Relaxed surfaces of Pb8Tc2O11 (P4/nnc)

Miller indices refer to the conventional cell with roughly a = 8.9 Å, c = 10.5 Å. A slab's termination, or an adsorbate's site, needn't be the most stable one. Unless it was free, the lattice is the bulk crystal's, which may come from another functional.

A (001) slab (44 O, 32 Pb and 8 Tc atoms), relaxed in r2SCAN with the first 22 atoms held:
84
Lattice="8.9866 0 0 0 17.9731 0 0 0 25.0898" pbc="T T F"
Tc 4.493 4.493 9.275
Tc 4.493 13.48 9.275
Pb 6.287 0.941 9.809
Pb 0.941 2.7 9.809
Pb 8.046 6.287 9.809
Pb 2.7 8.046 9.809
Pb 6.287 9.928 9.809
Pb 0.941 11.686 9.809
Pb 8.046 15.273 9.809
Pb 2.7 17.032 9.809
O 4.493 4.493 11.299
O 4.493 13.48 11.299
Pb 2.7 0.941 12.79
Pb 8.046 2.7 12.79
Pb 0.941 6.287 12.79
Pb 6.287 8.046 12.79
Pb 2.7 9.928 12.79
Pb 8.046 11.686 12.79
Pb 0.941 15.273 12.79
Pb 6.287 17.032 12.79
Tc 4.493 4.493 13.323
Tc 4.493 13.48 13.323
O 0.693 17.732 6.413
Pb 3.552 1.752 7.433
Pb 7.17 3.6 7.433
Pb 1.791 5.374 7.433
Pb 5.38 7.201 7.429
Pb 3.596 10.794 7.433
Pb 7.2 12.59 7.432
Pb 1.766 14.436 7.423
Pb 5.379 16.176 7.42
Tc 0.019 17.958 8.024
Tc 0 8.98 8.308
O 8.118 1.71 8.487
O 0.901 7.186 8.539
O 7.198 8.078 8.536
O 1.789 9.883 8.533
O 8.086 10.768 8.53
O 7.277 17.087 8.48
O 1.803 0.907 8.632
O 8.97 4.471 8.605
O 4.496 8.992 8.613
O 8.965 13.484 8.632
O 0.896 16.165 8.641
O 4.534 17.965 8.629
O 2.734 3.574 8.731
O 6.241 5.42 8.706
O 3.57 6.241 8.71
O 5.426 11.737 8.716
O 2.744 12.559 8.719
O 6.239 14.421 8.707
O 3.582 15.241 8.694
O 5.439 2.741 8.755
O 3.548 11.728 13.843
O 3.56 2.75 13.883
O 6.242 3.572 13.881
O 2.748 5.435 13.893
O 5.404 6.255 13.904
O 6.253 12.561 13.868
O 2.745 14.407 13.893
O 5.416 15.228 13.888
O 4.491 0.005 13.985
O 0.022 4.497 13.967
O 8.09 7.178 13.958
O 4.453 8.979 13.97
O 7.183 9.893 13.967
O 0.017 13.458 13.994
O 7.198 0.897 14.066
O 0.901 1.781 14.069
O 1.71 8.101 14.119
O 0.868 10.697 14.112
O 8.085 16.172 14.06
O 1.788 17.064 14.062
Tc -0.001 17.967 14.291
Tc 8.968 8.972 14.575
Pb 5.391 1.808 15.165
Pb 1.787 3.604 15.167
Pb 7.221 5.45 15.176
Pb 3.607 7.189 15.179
Pb 5.435 10.739 15.165
Pb 1.816 12.586 15.166
Pb 7.196 14.36 15.166
Pb 3.606 16.188 15.169
O 8.293 8.743 16.186

A (001) slab with CO added as an adsorbate (1 C, 45 O, 32 Pb and 8 Tc atoms, net moment 2 μB), relaxed in r2SCAN with the first 31 atoms held:
86
Lattice="8.9866 0 0 0 17.9731 0 0 0 25.0898" pbc="T T F"
O 0.693 17.732 6.408
Pb 3.552 1.752 7.429
Pb 7.17 3.6 7.429
Pb 1.791 5.374 7.429
Pb 5.38 7.201 7.425
Pb 3.596 10.794 7.429
Pb 7.2 12.59 7.428
Pb 1.766 14.436 7.419
Pb 5.379 16.176 7.415
Tc 0.019 17.958 8.019
Tc 0 8.98 8.304
O 8.118 1.71 8.483
O 0.901 7.186 8.535
O 7.198 8.078 8.532
O 1.789 9.883 8.529
O 8.086 10.768 8.525
O 7.277 17.087 8.476
O 1.803 0.907 8.628
O 8.97 4.471 8.6
O 4.496 8.992 8.609
O 8.965 13.484 8.628
O 0.896 16.165 8.636
O 4.534 17.965 8.624
O 2.734 3.574 8.727
O 6.241 5.42 8.702
O 3.57 6.241 8.706
O 5.426 11.737 8.712
O 2.744 12.559 8.714
O 6.239 14.421 8.703
O 3.582 15.241 8.69
O 5.439 2.741 8.751
Tc 4.495 4.494 9.276
Tc 4.489 13.485 9.261
Pb 6.272 0.958 9.8
Pb 0.965 2.722 9.817
Pb 8.023 6.257 9.815
Pb 2.724 8.021 9.799
Pb 6.269 9.944 9.808
Pb 0.964 11.717 9.808
Pb 8.023 15.252 9.81
Pb 2.734 16.998 9.83
O 4.45 13.48 11.335
O 4.502 4.551 11.354
Pb 1.135 5.984 12.526
Pb 5.879 7.756 12.478
Pb 2.66 9.955 12.636
Pb 7.838 11.734 12.612
Pb 1.035 15.043 12.612
Pb 6.065 16.855 12.615
Pb 2.785 1.054 12.66
Pb 7.898 2.838 12.678
O 7.996 7.105 13.233
Tc 4.419 13.42 13.41
Tc 4.508 4.445 13.463
O 7.027 9.728 13.598
O 7.157 0.781 13.7
O 1.616 7.951 13.715
O 8.053 16.075 13.654
O 1.744 17.006 13.686
O 0.832 1.717 13.796
O 4.295 8.904 13.826
O 0.696 10.563 13.841
O 6.21 3.48 13.93
O 0.047 4.504 13.873
O 3.5 11.639 13.882
O 6.198 12.522 13.91
O 8.956 13.362 13.851
O 5.29 15.196 13.942
O 4.428 17.931 13.868
O 3.566 2.692 13.973
O 2.735 5.332 13.964
O 5.332 6.259 14.013
Tc 8.781 8.778 14.027
O 2.647 14.277 13.979
Tc 8.931 17.875 14.218
Pb 5.419 10.545 15.013
Pb 7.247 14.451 15.045
Pb 5.521 1.63 15.09
Pb 1.65 3.426 15.122
Pb 7.433 5.855 15.123
Pb 3.36 7.223 15.112
Pb 1.635 12.398 15.087
Pb 3.393 16.258 15.083
O 8.306 8.044 15.627
C 8.915 17.793 15.997
O 8.902 17.742 17.186

A (001) slab (44 O, 32 Pb and 8 Tc atoms), relaxed in r2SCAN with the first 31 atoms held:
84
Lattice="8.9866 0 0 0 17.9731 0 0 0 25.0898" pbc="T T F"
O 0.693 17.732 6.408
Pb 3.552 1.752 7.429
Pb 7.17 3.6 7.429
Pb 1.791 5.374 7.429
Pb 5.38 7.201 7.425
Pb 3.596 10.794 7.429
Pb 7.2 12.59 7.428
Pb 1.766 14.436 7.419
Pb 5.379 16.176 7.415
Tc 0.019 17.958 8.019
Tc 0 8.98 8.304
O 8.118 1.71 8.483
O 0.901 7.186 8.535
O 7.198 8.078 8.532
O 1.789 9.883 8.529
O 8.086 10.768 8.525
O 7.277 17.087 8.476
O 1.803 0.907 8.628
O 8.97 4.471 8.6
O 4.496 8.992 8.609
O 8.965 13.484 8.628
O 0.896 16.165 8.636
O 4.534 17.965 8.624
O 2.734 3.574 8.727
O 6.241 5.42 8.702
O 3.57 6.241 8.706
O 5.426 11.737 8.712
O 2.744 12.559 8.714
O 6.239 14.421 8.703
O 3.582 15.241 8.69
O 5.439 2.741 8.751
Tc 4.495 4.493 9.277
Tc 4.489 13.486 9.262
Pb 6.277 0.954 9.8
Pb 0.962 2.717 9.817
Pb 8.024 6.255 9.811
Pb 2.724 8.021 9.797
Pb 6.269 9.944 9.807
Pb 0.963 11.721 9.805
Pb 8.024 15.258 9.813
Pb 2.73 17.001 9.829
O 4.445 13.478 11.339
O 4.506 4.561 11.359
Pb 1.125 6 12.525
Pb 5.874 7.743 12.464
Pb 2.634 9.953 12.632
Pb 7.833 11.73 12.6
Pb 1.033 15.059 12.603
Pb 6.049 16.853 12.597
Pb 2.746 1.037 12.656
Pb 7.887 2.834 12.666
O 7.996 7.103 13.237
Tc 4.412 13.412 13.409
Tc 4.498 4.448 13.464
O 7.008 9.718 13.577
O 7.11 0.772 13.703
O 1.597 7.966 13.74
O 8.036 16.063 13.666
O 1.738 16.993 13.744
O 0.802 1.728 13.825
O 4.282 8.894 13.802
O 0.666 10.571 13.846
O 8.944 13.368 13.841
O 6.189 3.457 13.928
O 0.049 4.511 13.867
O 3.477 11.635 13.876
O 6.189 12.502 13.903
O 5.301 15.179 13.941
O 4.404 17.919 13.875
Tc 8.91 17.881 13.897
O 3.527 2.703 13.961
O 2.736 5.36 13.959
O 5.342 6.256 14.017
Tc 8.76 8.784 14.035
O 2.65 14.289 13.982
Pb 5.409 10.53 14.997
Pb 7.233 14.422 15.041
Pb 5.476 1.633 15.084
Pb 1.645 3.453 15.119
Pb 7.423 5.86 15.122
Pb 3.363 7.233 15.11
Pb 1.625 12.408 15.079
Pb 3.416 16.236 15.097
O 8.244 8.068 15.633
